Relaxed structures: amorphous As50Sb20Te30

A learned potential made each cell by melting and quenching, and DFT then relaxed it at 0 K.

A cell of the glass, with its volume free (As50Sb20Te30), relaxed in r2SCAN+rVV10:
100
Lattice="14.4754 0 0 0 14.4754 0 0 0 14.4754" pbc="T T T"
As 2.597 2.952 0.208
Sb 12.756 6.756 0.212
As 7.007 7.398 0.235
Te 12.096 1.493 0.525
Sb 4.981 8.836 1.148
As 6.534 11.019 1.177
As 0.939 4.443 1.349
Te 8.016 14.227 1.287
As 2.775 6.138 1.704
Te 2.426 12.299 1.923
Te 11.118 5.321 2.017
Sb 9.513 2 2.108
Sb 13.376 12.97 2.231
As 5.203 3.229 2.303
As 0.384 9.236 2.396
Te 8.994 9.321 2.535
Sb 7.92 6.622 2.688
As 12.427 8.753 2.856
As 10.997 11.924 3.124
As 5.64 11.763 3.341
As 2.297 7.957 3.368
As 4.049 5.071 3.534
As 6.639 14.049 3.535
As 3.789 1.658 3.722
As 0.631 11.354 3.65
Te 7.344 3.354 3.805
As 12.549 6.521 3.95
As 2.176 3.522 4.173
Te 5.784 7.806 4.288
Te 10.639 14.204 4.36
Te 0.068 0.961 4.494
Sb 7.371 10.14 4.74
As 12.286 10.411 4.708
As 10.382 6.578 5.134
As 8.334 13.258 5.198
Te 1.239 6.787 5.438
Te 3.409 10.368 5.7
Sb 2.291 14.018 5.741
As 12.501 1.92 5.872
As 4.887 2.309 5.893
Sb 10.623 9 6.319
Sb 0.706 9.379 6.507
As 2.892 3.705 6.581
Te 7.191 5.589 6.673
Te 5.352 13.038 6.7
As 13.386 4.108 6.809
As 7.463 0.327 6.923
Te 9.704 2.828 6.867
As 11.206 5.318 7.181
As 3.179 1.436 7.425
As 12.844 0.372 7.838
Te 12.791 7.859 7.826
Te 11.246 12.713 7.795
Te 1.034 12.636 7.942
Te 7.738 7.832 8.2
As 4.445 6.023 8.329
Sb 4.286 9.882 8.31
As 8.245 4.176 8.645
As 7.601 11.414 8.739
As 6.302 2.681 8.941
As 1.844 8.878 8.91
Sb 8.847 13.731 9.007
Sb 3.541 12.494 9.328
Sb 11.176 1.692 9.383
Te 13.137 3.776 9.411
Te 2.05 6.354 9.483
As 5.745 7.55 9.916
As 9.269 10.014 9.871
As 4.847 4.284 10.127
Te 1.591 1.946 10.268
As 11.011 7.583 10.571
Sb 14.445 10.056 10.56
As 6.166 11.374 10.787
As 7.014 1.376 11.002
As 13.183 6.431 11.039
As 6.64 5.623 11.21
Te 12.676 14.338 11.326
As 7.48 9.397 11.647
As 10.313 11.446 11.591
Te 1.75 11.946 11.694
Sb 3.301 0.501 12.044
Sb 9.264 2.63 11.998
As 11.75 9.464 12.11
Sb 14.186 2.125 12.437
As 9.899 6.42 12.54
Te 0.429 8.021 12.49
As 7.205 12.873 12.485
As 11.991 5.062 12.789
Te 4.3 8.739 12.814
Te 5.404 2.256 12.902
Sb 10.498 0.161 13.163
Te 1.41 4.787 13.209
As 8.601 10.968 13.334
Sb 5.105 6.021 13.376
As 1.489 0.832 14.047
As 10.655 8.29 14.032
Te 5.061 12.517 14.004
Te 13.104 11.451 14.315
Te 8.501 3.728 14.459
Sb 1.274 10.457 14.467

A cell of the glass, with its volume free (As50Sb20Te30), relaxed in r2SCAN+rVV10:
100
Lattice="14.3696 0 0 0 14.3696 0 0 0 14.3696" pbc="T T T"
Sb 8.176 1.706 0.009
Sb 4.211 12.809 0.45
As 13.709 2.914 0.676
Te 6.929 12.023 0.737
Te 2.555 9.008 0.787
Te 13.345 6.184 0.864
Sb 5.187 7.808 0.932
Te 10.093 9.435 1.137
As 4.955 1.323 1.595
Sb 11.719 13.295 1.663
Te 8.039 6.596 2.024
As 2.927 2.693 2.108
Te 10.505 3.233 2.15
As 1.583 0.616 2.284
Sb 13.495 8.907 2.27
Te 14.23 11.953 2.281
Te 4.537 5.592 2.556
As 14.119 2.064 2.975
Sb 6.87 2.509 3.126
Sb 10.962 5.784 3.279
Sb 1.642 5.833 3.364
Sb 10.093 11.309 3.377
Sb 7.102 11.997 3.585
As 12.345 0.51 3.771
Te 3.343 12.125 3.786
As 1.294 8.444 3.868
Te 5.167 8.898 3.98
Te 8.309 0.176 4.051
As 7.709 8.01 4.179
As 13.345 4.962 4.435
Te 11.558 8.927 4.504
As 13.882 13.089 4.654
Sb 1.963 0.011 4.834
Te 4.91 2.66 5.217
As 7.323 5.819 5.269
Te 9.897 2.933 5.55
As 9.759 5.537 5.743
As 13.065 3.052 6.022
Te 2.627 5.766 6.05
As 5.713 0.39 6.245
As 12.856 6.481 6.292
Te 2.961 11.11 6.366
Sb 0.774 7.851 6.469
As 1.261 2.77 6.632
As 5.094 9.561 6.572
Sb 12.94 10.5 6.77
Te 10.544 12.058 6.771
Te 6.848 11.505 6.991
Sb 9.1 9.684 7.428
As 7.798 0.799 7.584
Te 6.572 6.69 7.693
Te 12.516 0.563 7.838
As 7.423 3.226 7.905
As 12.852 4.603 7.977
As 4.254 0.384 8.273
As 0.762 0.896 8.251
As 0.914 4.398 8.484
Te 11.842 8.543 8.621
As 3.936 2.799 8.817
As 9.571 3.78 8.955
Te 3.009 8.992 9.217
Sb 8.939 6.381 9.289
Te 14.127 11.696 9.407
As 6.363 0.374 9.649
As 8.645 10.605 9.898
Sb 3.179 11.857 9.924
As 6.102 2.848 10.017
As 0.443 2.517 10.103
As 6.539 9.339 10.206
As 9.629 0.575 10.321
Sb 14.208 8.917 10.299
As 11.778 12.045 10.535
Sb 12.267 0.323 10.713
As 2.754 2.572 11
As 5.177 5.71 10.951
Te 11.874 5.654 11.132
Te 5.786 11.687 11.13
As 9.087 2.832 11.168
As 3.073 0.129 11.413
As 3.717 7.745 11.443
Te 1.534 6.209 11.544
As 7.559 6.121 11.632
As 9.67 9.068 11.636
As 1.897 11.09 12.186
As 7.391 8.464 12.383
As 11.117 3.443 12.493
Te 8.866 13.882 12.577
As 5.173 14.274 12.726
As 13.405 9.236 12.887
As 12.298 11.432 12.917
Te 1.215 13.548 13.003
Sb 11.477 7.392 13.331
As 9.909 10.919 13.309
As 3.983 10.519 13.364
Te 4.905 5.375 13.583
As 5.56 2.144 13.737
Te 12.355 0.856 14.024
As 1.765 2.923 14.251
As 9.486 4.167 14.257
Sb 1.936 5.667 14.332

A cell of the glass, with its volume free (As50Sb20Te30), relaxed in r2SCAN+rVV10:
100
Lattice="14.458 0 0 0 14.458 0 0 0 14.458" pbc="T T T"
As 1.1 9.703 0.044
Sb 8.51 8.195 0.157
As 2.738 11.565 0.289
As 11.859 5.709 0.373
As 6.938 2.76 0.497
Sb 3.595 5.301 0.876
As 6.29 6.845 1.013
Te 1.037 4.064 1.148
Te 13.587 12.885 1.09
Sb 10.522 11.741 1.322
As 7.456 0.522 1.49
As 14.022 6.268 1.531
Te 7.645 11.283 1.574
Te 10.084 0.574 1.772
Te 12.041 9.226 2.105
Te 4.762 3.027 2.173
As 1.453 12.202 2.272
Te 13.606 0.792 2.48
Sb 2.137 0.35 2.641
Sb 9.853 7.556 2.706
Te 9.157 3.832 3.57
Te 6.112 7.507 3.558
Te 2.079 7.478 3.727
Te 12.957 5.345 3.751
Te 4.651 13.328 3.844
Te 10.603 11.758 4.146
As 11.038 2.103 4.312
Sb 8.481 9.524 4.32
As 8.729 13.652 4.341
Sb 3.159 10.091 4.352
Sb 3.663 4.397 4.699
As 6.714 2.098 5.105
As 1.176 13.124 5.455
As 0.745 2.498 5.597
As 9.456 5.439 5.626
Sb 0.071 6.819 5.595
As 13.248 13.82 5.679
As 1.016 10.718 5.83
As 10.101 0.493 5.942
As 5.135 0.242 6.022
As 3.156 2.071 6.08
Te 7.064 12.476 6.145
As 5.687 4.035 6.333
Sb 7.012 6.372 6.314
As 4.876 9.514 6.362
As 9.794 8.668 6.521
Te 11.907 3.251 6.561
Sb 12.331 9.682 6.563
As 1.312 4.662 6.744
As 8.275 1.72 7.02
Te 3.663 7.302 7.209
As 14.204 1.006 7.361
As 9.532 3.843 7.51
As 1.839 14.086 7.61
Te 12.499 12.317 7.789
As 4.094 11.218 7.936
As 8.173 9.672 8.057
As 1.85 10.285 8.146
As 8.851 12.009 8.104
As 3.796 3.19 8.321
Te 12.035 6.308 8.532
Sb 14.176 4.397 8.992
Te 5.51 1.316 9.162
Te 7.181 5.978 9.245
Sb 13.147 8.788 9.253
Sb 0.72 12.39 9.372
Sb 4.805 7.419 9.806
As 5.679 10.05 9.797
Te 1.896 2.021 9.917
As 9.31 8.57 9.959
Sb 7.215 12.662 10.11
Te 9.132 0.509 10.301
Te 1.345 6.078 10.508
As 11.211 10.076 10.57
Sb 7.242 2.628 11.007
As 10.727 3.626 11.049
Te 3.344 13.017 10.955
As 2.488 9.201 11.307
As 10.447 6.079 11.5
Te 13.239 0.844 11.626
As 7.55 9.115 11.623
As 4.354 10.757 11.804
As 13.056 3.43 11.864
As 8.449 11.314 12.115
Sb 1.791 3.778 12.169
As 0.472 10.27 12.168
Te 4.466 4.611 12.682
As 12.556 6.764 12.72
Sb 10.641 0.194 12.793
Sb 1.312 13.056 13.032
As 5.892 1.469 13.093
Te 11.591 9.229 13.095
As 10.017 2.762 13.298
Te 8.722 5.631 13.456
As 2.575 7.941 13.519
As 7.666 14.284 13.626
As 6.661 12.023 13.698
As 12.27 3.324 14.259
Te 4.933 8.799 14.324
Te 2.725 0.866 14.378

A cell of the glass, with its volume free (As50Sb20Te30), relaxed in r2SCAN+rVV10:
100
Lattice="14.4202 0 0 0 14.4202 0 0 0 14.4202" pbc="T T T"
Sb 11.314 2.179 0.035
Te 0.059 1.709 0.121
Te 2.791 12.588 0.306
Te 10.737 8.177 0.468
As 9.063 4.433 0.658
Sb 1.534 4.342 1.476
Te 5.104 9.519 1.598
Te 14.285 9.959 1.705
As 6.629 13 1.654
As 7.684 2.733 1.861
As 5.429 3.742 1.949
Te 13.34 5.507 1.926
Sb 8.561 11.106 1.873
As 11.807 11.064 1.885
As 10.475 0.561 2.146
Te 2.973 6.701 2.101
Te 4.105 1.442 2.178
Te 9.929 6.315 2.427
Sb 12.803 13.582 2.438
As 4.873 11.842 2.907
As 7.37 9.298 3.538
As 7.045 0.095 3.581
Sb 13.651 7.993 3.837
As 8.712 3.718 3.852
As 10.817 2.34 3.959
Te 6.495 6.558 4.112
As 2.819 9.6 4.125
As 5.123 4.301 4.324
Te 9.252 13.135 4.303
Sb 1.373 0.251 4.416
Te 0.246 2.863 4.359
Sb 1.911 7.127 4.614
Te 0.364 10.775 4.893
As 6.218 11.087 4.87
Sb 3.932 1.493 5.113
Te 9.64 9.067 5.229
Te 12.156 12.373 5.18
As 6.834 2.748 5.296
As 5.5 13.692 5.346
As 10.839 5.036 5.731
As 4.285 9.969 6.051
As 9.748 1.585 6.171
Sb 8.551 6.566 6.348
As 12.862 6.282 6.36
As 3.083 12.116 6.535
Sb 1.724 3.859 6.618
As 8.831 12.702 6.879
Te 0.306 14.358 7.025
As 6.947 14.266 7.312
Sb 4.698 5.81 7.379
As 10.771 14.135 7.515
As 10.412 3.526 7.631
Te 6.983 4.026 7.622
As 11.784 10.44 7.646
Sb 0.91 11.014 7.715
As 9.35 9.836 7.796
Te 1.701 8.277 7.98
As 14.058 4.896 8.053
As 3.923 1.031 8.19
Te 6.117 8.206 8.166
As 12.693 2.836 8.287
As 1.581 1.809 8.412
Sb 12.634 7.914 8.501
As 6.043 12.494 8.838
As 3.669 13.048 8.787
Te 9.856 7.465 9.031
As 9.693 0.312 9.74
Te 3.562 4.757 9.725
Te 12.075 11.218 10.172
Sb 5.291 2.138 10.274
As 12.008 0.405 10.479
Sb 9.422 12.187 10.648
As 6.505 8.028 10.724
As 12.312 2.822 10.778
Sb 1.266 7.559 10.755
As 7.217 5.699 10.884
As 9.92 3.633 11.045
Te 6.485 13.818 11.06
Te 0.652 13.871 11.066
As 4.081 7.971 11.397
Te 12.692 6.387 11.529
Sb 0.833 2.23 11.86
Te 0.649 9.935 12.032
Sb 3.294 13.238 12.007
As 4.456 10.222 12.26
As 8.839 6.908 12.431
Te 3.719 1.648 12.652
Te 8.753 2.082 12.848
As 10.638 5.234 12.752
As 5.969 4.871 12.867
As 11.635 14.393 12.966
Te 1.923 5.291 13.114
As 9.905 12.685 13.329
As 4.258 6.581 13.432
As 11.751 11.065 13.781
As 2.736 10.046 13.969
Te 6.939 10.14 13.974
Sb 13.722 13.105 13.981
Sb 13.471 7.493 14.194
As 7.444 6.163 14.396

A cell of the glass, with its volume free (As50Sb20Te30), relaxed in r2SCAN+rVV10:
100
Lattice="14.3625 0 0 0 14.3625 0 0 0 14.3625" pbc="T T T"
Sb 13.697 12.843 0.038
Te 4.023 11.594 0.278
Sb 12.334 4.664 0.539
Sb 7.442 11.738 0.607
As 1.543 14.275 0.67
As 7.034 4.837 0.866
Te 13.19 7.316 1.333
Te 10.163 11.157 1.287
Te 12.43 0.431 1.633
As 8.205 1.673 1.637
As 6.734 8.715 1.577
Sb 0.062 3.04 1.85
Te 2.115 5.112 1.763
As 5.051 6.925 1.934
Sb 4.296 1.968 2.018
As 9.057 5.78 2.077
Te 14.032 10.724 2.299
As 10.234 2.748 2.705
Te 3.175 8.71 2.725
As 6.677 3.26 2.758
Te 4.759 13.752 3.135
As 8.128 7.695 3.329
As 8.521 13.865 3.324
Sb 0.69 6.831 3.508
Sb 1.653 12.299 3.454
As 9.029 4.369 4.049
As 11.336 9.041 4.143
Sb 9.595 11.258 4.05
As 6.138 6.471 4.201
Te 6.384 10.629 4.335
As 10.294 0.903 4.416
Sb 14.041 14.296 4.439
Te 13.046 4.816 4.498
As 6.642 0.432 4.645
Sb 3.777 4.391 4.721
Te 2.009 2.182 5.213
Sb 4.627 8.453 5.277
As 13.229 10.267 5.311
Te 11.923 12.573 5.388
As 10.474 7.327 5.609
Te 2.341 10.878 5.888
As 8.774 1.918 6.092
Te 2.316 6.297 6.3
Sb 12.907 7.17 6.691
Sb 0.184 3.66 6.843
As 2.98 13.301 6.785
Te 5.566 3.678 6.885
As 6.472 11.231 6.902
As 6.429 13.722 6.907
As 8.925 10.823 7.081
As 8.811 8.366 7.189
As 10.396 3.34 7.28
Te 0.43 13.787 7.292
Te 12.483 1.695 7.391
As 8.866 14.172 7.394
Te 12.987 9.75 8
As 3.967 1.972 8.094
Te 5.874 7.771 8.291
Te 12.388 5.362 8.892
Sb 3.714 5.667 8.899
Sb 7.599 5.55 8.991
As 2.165 3.325 9.152
As 2.999 13.218 9.289
As 1.653 11.154 9.404
Te 11.642 12.232 9.386
Sb 10.244 8.625 9.468
As 9.231 11.129 9.515
As 8.351 0.752 9.613
As 9.466 2.999 9.569
Te 1.675 7.351 10.102
Te 5.347 12.348 10.133
As 5.194 1.929 10.313
Sb 3.865 9.812 10.262
As 10.493 14.351 10.669
As 11.498 2.258 10.881
As 8.426 7.217 10.909
As 2.803 1.795 11.018
Te 5.754 4.491 10.959
As 12.266 6.701 11.164
Te 13.989 13.897 11.478
As 0.918 11.635 11.718
As 13.924 9.394 11.822
As 10.118 5.879 12.127
Te 13.607 4.691 12.316
Te 11.423 9.992 12.494
Te 7.57 10.18 12.619
Sb 1.912 6.356 12.839
As 3.064 9.815 12.899
Te 7.683 13.771 12.902
As 10.277 14.082 13.132
As 2.966 2.938 13.214
Te 4.536 7.658 13.23
As 10.629 2.237 13.251
As 3.118 13.655 13.263
Sb 7.917 2.81 13.517
As 4.685 1.253 13.849
As 0.757 1.919 13.832
As 7.646 7.844 13.787
As 0.859 8.662 13.877
Sb 10.373 7.741 14.091

A cell of the glass, with its volume free (As50Sb20Te30), relaxed in r2SCAN+rVV10:
100
Lattice="14.3132 0 0 0 14.3132 0 0 0 14.3132" pbc="T T T"
Sb 6.302 10.053 0.001
As 0.042 1.014 0.199
As 3.697 9.233 0.205
As 12.469 2.638 0.255
As 13.115 9.966 0.263
As 2.085 4.302 0.378
Te 7.208 7.405 0.419
Sb 10.531 9.053 0.613
Sb 6.343 1.991 0.775
Te 11.955 13.108 0.83
As 10.607 1.133 0.965
As 3.851 0.902 1.17
Te 8.98 3.876 1.251
As 3.486 7.316 1.719
Sb 9.589 11.698 1.821
As 1.036 6.999 2.061
As 2.811 2.893 2.301
Te 1.742 12.2 2.325
As 0.66 1.663 2.537
As 13.36 3.545 2.451
As 4.84 13.598 2.745
Te 6.656 10.655 2.833
Sb 13.591 10.839 2.943
Te 5.996 4.658 3.115
As 6.793 0.761 3.17
Sb 6.872 7.803 3.337
As 10.283 4.476 3.396
Te 10.537 7.79 3.685
As 0.626 8.67 3.807
As 11.634 2.414 3.898
As 4.229 8.156 3.892
Te 9.101 14.183 3.978
Te 10.408 10.515 4.377
Sb 13.095 6.936 4.632
Sb 3.909 5.606 4.744
As 3.818 13.568 5.029
As 3.996 11.033 5.102
As 6.009 1.965 5.19
As 8.607 4.628 5.222
Te 1.374 3.655 5.314
Te 14.294 14.049 5.32
As 7.272 12.391 5.856
Sb 14.033 11.347 6.002
As 8.252 2.372 6.154
Te 12.418 3.228 6.386
Sb 2.103 1.323 6.528
Te 6.794 8.619 6.473
As 5.678 14.161 6.517
As 10.594 5.208 6.595
Te 11.028 13.612 6.564
As 2.106 8.255 6.681
As 2.214 10.757 6.816
Te 12.474 8.231 7.036
As 5.561 10.866 7.056
Sb 5.42 6.025 7.282
As 8.756 12.904 7.853
As 11.318 1.457 8.14
Te 4.339 3.132 8.083
As 7.223 3.447 8.297
Te 9.625 10.418 8.275
As 0.365 7.955 8.384
Sb 1.577 5.503 8.454
As 3.517 7.393 8.571
As 9.596 4.647 8.762
Te 2.817 13.222 8.798
As 13.486 0.469 8.925
As 11.978 11.32 9.043
Te 9.044 7.181 9.23
As 0.859 2.195 9.48
As 8.195 1.545 9.573
As 0.718 11.9 9.711
As 5.983 0.514 9.979
Te 11.5 3.866 10.434
Te 7.009 12.448 10.418
Te 6.358 5.441 10.605
Sb 4.447 11.178 10.715
Te 10.825 13.035 10.808
As 2.228 0.602 10.855
Te 1.64 9.697 10.964
Sb 12.414 6.958 11.093
As 12.817 0.346 11.277
Sb 4.315 3.671 11.267
Te 1.233 5.549 11.273
Te 5.967 8.825 11.354
Sb 12.699 9.958 11.527
As 14.262 3.292 11.589
As 9.791 7.045 11.753
As 0.528 13.274 11.778
Sb 8.228 2.861 11.953
As 5.825 1.656 12.196
Te 9.759 9.693 12.158
Sb 3.647 7.586 12.408
As 9.591 0.696 13.016
Te 4.118 12.703 13.121
As 1.651 2.387 13.218
Te 12.709 6.152 13.798
Sb 4.602 5.081 13.907
Sb 1.828 11.239 13.949
Te 7.602 13.733 14.119
As 0.236 7.95 14.203
